Relaxed structures from a DFT study of BH3 adsorbed on Mo(110) precovered with 8.9 Cl per nm²

They can include metastable forms and reference structures, such as a clean host or a free molecule. Learned potentials proposed many of the starting structures, and made any amorphous part.

A slab (BCl10H3Mo64), relaxed in rev-vdW-DF2 with the first 32 atoms held:
78
Lattice="10.9074 0 0 -3.6358 10.2836 0 0 0 22.5" pbc="T T F"
Mo 0 0 6
Mo 2.727 0 6
Mo 5.454 0 6
Mo 8.181 0 6
Mo -0.909 2.571 6
Mo 1.818 2.571 6
Mo 4.545 2.571 6
Mo 7.272 2.571 6
Mo -1.818 5.142 6
Mo 0.909 5.142 6
Mo 3.636 5.142 6
Mo 6.363 5.142 6
Mo -2.727 7.713 6
Mo 0 7.713 6
Mo 2.727 7.713 6
Mo 5.454 7.713 6
Mo 0.909 1.285 8.226
Mo 3.636 1.285 8.226
Mo 6.363 1.285 8.226
Mo 9.089 1.285 8.226
Mo 0 3.856 8.226
Mo 2.727 3.856 8.226
Mo 5.454 3.856 8.226
Mo 8.181 3.856 8.226
Mo -0.909 6.427 8.226
Mo 1.818 6.427 8.226
Mo 4.545 6.427 8.226
Mo 7.272 6.427 8.226
Mo -1.818 8.998 8.226
Mo 0.909 8.998 8.226
Mo 3.636 8.998 8.226
Mo 6.363 8.998 8.226
Mo 5.452 7.714 10.347
Mo 1.819 2.575 10.384
Mo 6.368 5.136 10.45
Mo 3.636 5.152 10.373
Mo -2.727 7.714 10.444
Mo 7.26 10.273 10.385
Mo 2.723 0.002 10.465
Mo 8.176 0.002 10.451
Mo -0.904 2.571 10.472
Mo 4.544 2.568 10.465
Mo -1.806 5.132 10.55
Mo 0.904 5.139 10.482
Mo 2.717 7.716 10.468
Mo 5.438 0.006 10.553
Mo 7.284 2.56 10.563
Mo -0.004 7.713 10.57
Mo 0.904 1.294 12.459
Mo 2.763 3.88 12.519
Mo 4.554 6.461 12.474
Mo 6.339 8.972 12.458
Mo 8.193 3.845 12.646
Mo 6.365 1.275 12.656
Mo -0.942 6.441 12.656
Mo 7.212 6.474 12.657
Mo 0.89 9.003 12.656
Mo 3.689 8.956 12.667
Mo 9.155 1.225 12.794
Mo 3.601 1.346 12.754
Mo 0.077 3.87 12.765
Mo 5.352 3.9 12.76
Mo -1.895 9.055 12.777
Mo 1.863 6.345 12.857
B 3.876 5.231 14.248
H 2.586 5.318 14.272
H 4.417 6.399 14.354
Cl 1.82 2.606 14.491
Cl 6.897 4.793 14.541
Cl 7.151 10.163 14.494
Cl 7.633 0.33 14.609
Cl 5.124 2.181 14.611
Cl 9.423 2.938 14.625
Cl -2.283 7.339 14.599
Cl 2.21 8.12 14.585
Cl -0.383 9.889 14.628
Cl 0.245 5.576 14.669
H 4.017 4.771 15.357

A slab (BCl10H3Mo64), relaxed in rev-vdW-DF2 with the first 32 atoms held:
78
Lattice="10.9074 0 0 -3.6358 10.2836 0 0 0 22.5" pbc="T T F"
Mo 0 0 6
Mo 2.727 0 6
Mo 5.454 0 6
Mo 8.181 0 6
Mo -0.909 2.571 6
Mo 1.818 2.571 6
Mo 4.545 2.571 6
Mo 7.272 2.571 6
Mo -1.818 5.142 6
Mo 0.909 5.142 6
Mo 3.636 5.142 6
Mo 6.363 5.142 6
Mo -2.727 7.713 6
Mo 0 7.713 6
Mo 2.727 7.713 6
Mo 5.454 7.713 6
Mo 0.909 1.285 8.226
Mo 3.636 1.285 8.226
Mo 6.363 1.285 8.226
Mo 9.089 1.285 8.226
Mo 0 3.856 8.226
Mo 2.727 3.856 8.226
Mo 5.454 3.856 8.226
Mo 8.181 3.856 8.226
Mo -0.909 6.427 8.226
Mo 1.818 6.427 8.226
Mo 4.545 6.427 8.226
Mo 7.272 6.427 8.226
Mo -1.818 8.998 8.226
Mo 0.909 8.998 8.226
Mo 3.636 8.998 8.226
Mo 6.363 8.998 8.226
Mo 8.175 -0.001 10.353
Mo -0.908 2.575 10.393
Mo 0.907 5.149 10.358
Mo 2.725 7.714 10.415
Mo 5.439 7.715 10.396
Mo 7.265 10.279 10.445
Mo 1.813 2.566 10.484
Mo 4.557 2.56 10.543
Mo 7.275 2.569 10.494
Mo -1.81 5.142 10.488
Mo 6.365 5.131 10.508
Mo 3.641 5.154 10.459
Mo -2.698 7.702 10.523
Mo 0.002 7.712 10.512
Mo -0.886 10.273 10.52
Mo 1.828 10.274 10.492
Mo 9.07 1.222 12.53
Mo 1.722 6.288 12.506
Mo 3.798 9.042 12.509
Mo 0.002 3.973 12.559
Mo 7.156 6.477 12.562
Mo 6.412 8.966 12.641
Mo 0.929 1.327 12.66
Mo 3.641 1.255 12.661
Mo 2.766 3.813 12.708
Mo 5.433 3.878 12.65
Mo 4.506 6.445 12.664
Mo -1.88 9.043 12.673
Mo 6.436 1.281 12.791
Mo 8.292 3.786 12.787
Mo 1.013 8.945 12.752
Mo -0.925 6.385 12.863
H 10.266 1.288 14.017
B 9.943 2.594 14.146
H 0.261 2.948 14.106
Cl 2.723 7.732 14.358
Cl 7.958 0.179 14.539
Cl 4.878 0.396 14.632
Cl 2.379 2.133 14.639
Cl 6.688 3.037 14.609
Cl 4.213 4.904 14.623
Cl 0.623 5.354 14.615
Cl 8.265 5.706 14.604
Cl -0.577 8.222 14.604
Cl 7.396 9.128 14.847
H 9.69 2.673 15.323

A slab (BCl10H3Mo64), relaxed in rev-vdW-DF2 with the first 32 atoms held:
78
Lattice="10.9074 0 0 -3.6358 10.2836 0 0 0 22.5" pbc="T T F"
Mo 0 0 6
Mo 2.727 0 6
Mo 5.454 0 6
Mo 8.181 0 6
Mo -0.909 2.571 6
Mo 1.818 2.571 6
Mo 4.545 2.571 6
Mo 7.272 2.571 6
Mo -1.818 5.142 6
Mo 0.909 5.142 6
Mo 3.636 5.142 6
Mo 6.363 5.142 6
Mo -2.727 7.713 6
Mo 0 7.713 6
Mo 2.727 7.713 6
Mo 5.454 7.713 6
Mo 0.909 1.285 8.226
Mo 3.636 1.285 8.226
Mo 6.363 1.285 8.226
Mo 9.089 1.285 8.226
Mo 0 3.856 8.226
Mo 2.727 3.856 8.226
Mo 5.454 3.856 8.226
Mo 8.181 3.856 8.226
Mo -0.909 6.427 8.226
Mo 1.818 6.427 8.226
Mo 4.545 6.427 8.226
Mo 7.272 6.427 8.226
Mo -1.818 8.998 8.226
Mo 0.909 8.998 8.226
Mo 3.636 8.998 8.226
Mo 6.363 8.998 8.226
Mo 10.904 0.005 10.418
Mo 1.825 2.564 10.358
Mo 3.635 5.142 10.402
Mo 2.736 7.698 10.403
Mo 5.466 7.707 10.355
Mo 4.546 10.278 10.439
Mo 2.715 0.007 10.489
Mo 5.428 0.024 10.507
Mo 4.544 2.571 10.503
Mo 9.998 2.566 10.462
Mo 0.92 5.143 10.466
Mo 6.365 5.144 10.489
Mo 9.072 5.156 10.543
Mo -2.73 7.724 10.499
Mo -0.019 7.723 10.507
Mo 7.279 2.569 10.55
Mo 0.977 1.395 12.504
Mo 4.562 6.518 12.544
Mo 6.314 8.911 12.492
Mo 6.394 1.257 12.646
Mo 2.717 3.762 12.559
Mo -0.899 6.448 12.642
Mo 1.002 8.927 12.579
Mo 3.584 9.037 12.586
Mo 8.21 3.831 12.656
Mo -0.005 3.896 12.659
Mo 1.826 6.433 12.685
Mo 9.133 1.218 12.763
Mo 3.625 1.294 12.835
Mo 5.353 3.983 12.792
Mo 7.199 6.414 12.816
Mo -1.871 9.076 12.77
H 3.309 6.474 14.043
H 2.496 4.714 14.157
B 3.682 5.147 14.157
Cl -3.568 10.234 14.409
Cl 7.592 0.168 14.624
Cl 5.206 2.179 14.6
Cl 2.088 2.311 14.603
Cl 9.527 2.903 14.614
Cl 6.973 4.68 14.634
Cl 0.396 5.651 14.633
Cl -2.123 7.329 14.61
Cl 5.68 7.542 14.559
Cl -0.072 9.689 14.625
H 3.976 5.093 15.325

A slab (BCl10H3Mo64), relaxed in rev-vdW-DF2 with the first 32 atoms held:
78
Lattice="10.9074 0 0 -3.6358 10.2836 0 0 0 22.5" pbc="T T F"
Mo 0 0 6
Mo 2.727 0 6
Mo 5.454 0 6
Mo 8.181 0 6
Mo -0.909 2.571 6
Mo 1.818 2.571 6
Mo 4.545 2.571 6
Mo 7.272 2.571 6
Mo -1.818 5.142 6
Mo 0.909 5.142 6
Mo 3.636 5.142 6
Mo 6.363 5.142 6
Mo -2.727 7.713 6
Mo 0 7.713 6
Mo 2.727 7.713 6
Mo 5.454 7.713 6
Mo 0.909 1.285 8.226
Mo 3.636 1.285 8.226
Mo 6.363 1.285 8.226
Mo 9.089 1.285 8.226
Mo 0 3.856 8.226
Mo 2.727 3.856 8.226
Mo 5.454 3.856 8.226
Mo 8.181 3.856 8.226
Mo -0.909 6.427 8.226
Mo 1.818 6.427 8.226
Mo 4.545 6.427 8.226
Mo 7.272 6.427 8.226
Mo -1.818 8.998 8.226
Mo 0.909 8.998 8.226
Mo 3.636 8.998 8.226
Mo 6.363 8.998 8.226
Mo 8.162 0.022 10.426
Mo 1.845 2.561 10.448
Mo 9.993 2.572 10.38
Mo 0.9 5.139 10.403
Mo 3.65 5.125 10.432
Mo 2.705 7.71 10.356
Mo 5.488 7.711 10.448
Mo 0.008 0.013 10.48
Mo 4.574 2.546 10.53
Mo 7.278 2.558 10.462
Mo 6.383 5.124 10.499
Mo 9.068 5.165 10.492
Mo -2.713 7.707 10.541
Mo -0.004 7.711 10.489
Mo -0.866 10.254 10.5
Mo 1.811 10.281 10.511
Mo 0.056 3.846 12.484
Mo 4.528 6.425 12.496
Mo 3.592 8.819 12.521
Mo 6.247 9.059 12.55
Mo 1.018 1.209 12.631
Mo 9.247 1.473 12.647
Mo 1.869 6.397 12.593
Mo 3.588 1.343 12.714
Mo 6.54 1.311 12.733
Mo 2.762 3.85 12.667
Mo 5.53 3.905 12.671
Mo 8.278 3.851 12.655
Mo -1.909 8.997 12.704
Mo -0.761 6.369 12.822
Mo 0.889 8.843 12.784
Mo 7.247 6.452 12.891
H 2.193 5.173 14.06
B 0.811 5.136 14.243
H 0.448 3.931 14.346
Cl 4.516 10.244 14.33
Cl 4.919 0.376 14.52
Cl 8.664 5.391 14.621
Cl 5.405 5.726 14.627
Cl 2.47 7.823 14.567
Cl 7.298 8.349 14.613
Cl -0.172 1.552 14.745
Cl 6.703 2.904 14.675
Cl -0.617 8.156 14.654
Cl 3.077 2.75 14.826
H 0.773 5.524 15.387

A slab (Cl10Mo64), relaxed in rev-vdW-DF2 with the first 32 atoms held:
74
Lattice="10.9074 0 0 -3.6358 10.2836 0 0 0 22.5" pbc="T T F"
Mo 0 0 6
Mo 2.727 0 6
Mo 5.454 0 6
Mo 8.181 0 6
Mo -0.909 2.571 6
Mo 1.818 2.571 6
Mo 4.545 2.571 6
Mo 7.272 2.571 6
Mo -1.818 5.142 6
Mo 0.909 5.142 6
Mo 3.636 5.142 6
Mo 6.363 5.142 6
Mo -2.727 7.713 6
Mo 0 7.713 6
Mo 2.727 7.713 6
Mo 5.454 7.713 6
Mo 0.909 1.285 8.226
Mo 3.636 1.285 8.226
Mo 6.363 1.285 8.226
Mo 9.089 1.285 8.226
Mo 0 3.856 8.226
Mo 2.727 3.856 8.226
Mo 5.454 3.856 8.226
Mo 8.181 3.856 8.226
Mo -0.909 6.427 8.226
Mo 1.818 6.427 8.226
Mo 4.545 6.427 8.226
Mo 7.272 6.427 8.226
Mo -1.818 8.998 8.226
Mo 0.909 8.998 8.226
Mo 3.636 8.998 8.226
Mo 6.363 8.998 8.226
Mo 1.818 2.582 10.409
Mo 4.54 2.568 10.424
Mo 6.361 5.143 10.425
Mo 3.645 5.158 10.399
Mo -2.726 7.718 10.424
Mo 5.441 7.699 10.399
Mo -0.906 10.282 10.441
Mo 7.262 10.28 10.409
Mo 8.188 0.009 10.463
Mo -0.91 2.572 10.503
Mo 0.903 5.132 10.463
Mo 0.004 7.708 10.535
Mo 2.725 7.714 10.453
Mo 1.824 10.281 10.535
Mo 7.29 2.562 10.553
Mo -1.803 5.127 10.553
Mo 0.903 1.292 12.523
Mo 2.725 3.871 12.518
Mo 4.543 6.428 12.518
Mo 6.349 8.995 12.518
Mo 6.344 1.297 12.647
Mo 5.368 3.873 12.646
Mo 8.139 3.886 12.646
Mo -0.928 6.441 12.647
Mo 7.226 6.502 12.645
Mo 3.629 1.277 12.66
Mo 1.865 6.353 12.676
Mo -1.813 9.008 12.663
Mo 0.922 8.989 12.659
Mo 3.722 8.978 12.676
Mo 9.146 1.25 12.841
Mo 0.053 3.816 12.841
Cl 10.676 0.024 14.542
Cl 1.717 2.784 14.544
Cl 6.665 4.927 14.529
Cl 2.325 7.997 14.545
Cl 7.549 0.359 14.608
Cl 5.026 2.268 14.574
Cl 0.359 5.619 14.608
Cl -2.282 7.359 14.574
Cl -0.367 9.899 14.604
Cl 9.33 3.043 14.651
